Relaxed surfaces of Al2GeS (I-42d)

Miller indices refer to the conventional cell with roughly a = 5.6 Å, c = 11.4 Å. A slab's termination, or an adsorbate's site, needn't be the most stable one. Unless it was free, the lattice is the bulk crystal's, which may come from another functional.

A (110) slab (8 Al, 4 Ge and 4 S atoms), relaxed in RPBE:
16
Lattice="7.0098 0 0 -2.435 6.5733 0 0 0 19.9344" pbc="T T F"
Ge -1.111 3.158 6.526
S 3.385 0.101 6.947
Al 3.722 2.401 7.497
Al -0.943 5.42 7.595
Al -0.187 2.561 8.797
S 6.903 0.047 8.94
Al 2.116 5.886 8.873
Ge 2.135 3.428 9.052
Ge 3.353 0.141 10.882
S 5.686 3.334 10.994
Al 3.333 2.6 11.061
Al -1.405 5.847 11.138
Al 0.274 2.133 12.339
Al 2.504 5.688 12.437
S 2.167 3.388 12.988
Ge -2.329 6.445 13.409

A (110) slab with CO added as an adsorbate (8 Al, 1 C, 4 Ge, 1 O and 4 S atoms), relaxed in RPBE with the first 8 atoms held:
18
Lattice="7.0098 0 0 -2.435 6.5733 0 0 0 19.9344" pbc="T T F"
Ge -1.111 3.158 5.276
S 3.385 0.101 5.697
Al 3.722 2.401 6.247
Al -0.943 5.42 6.345
Al -0.187 2.561 7.547
Al 2.116 5.886 7.623
S 6.903 0.047 7.69
Ge 2.135 3.428 7.802
Ge 3.348 0.115 9.645
S 5.679 3.314 9.744
Al 3.313 2.571 9.803
Al -1.425 5.842 9.87
Al 2.499 5.668 11.202
Al 0.137 2.248 11.321
S 2.179 3.364 11.748
Ge -2.334 6.422 12.156
C -0.753 2.997 13.126
O 5.823 3.044 14.183
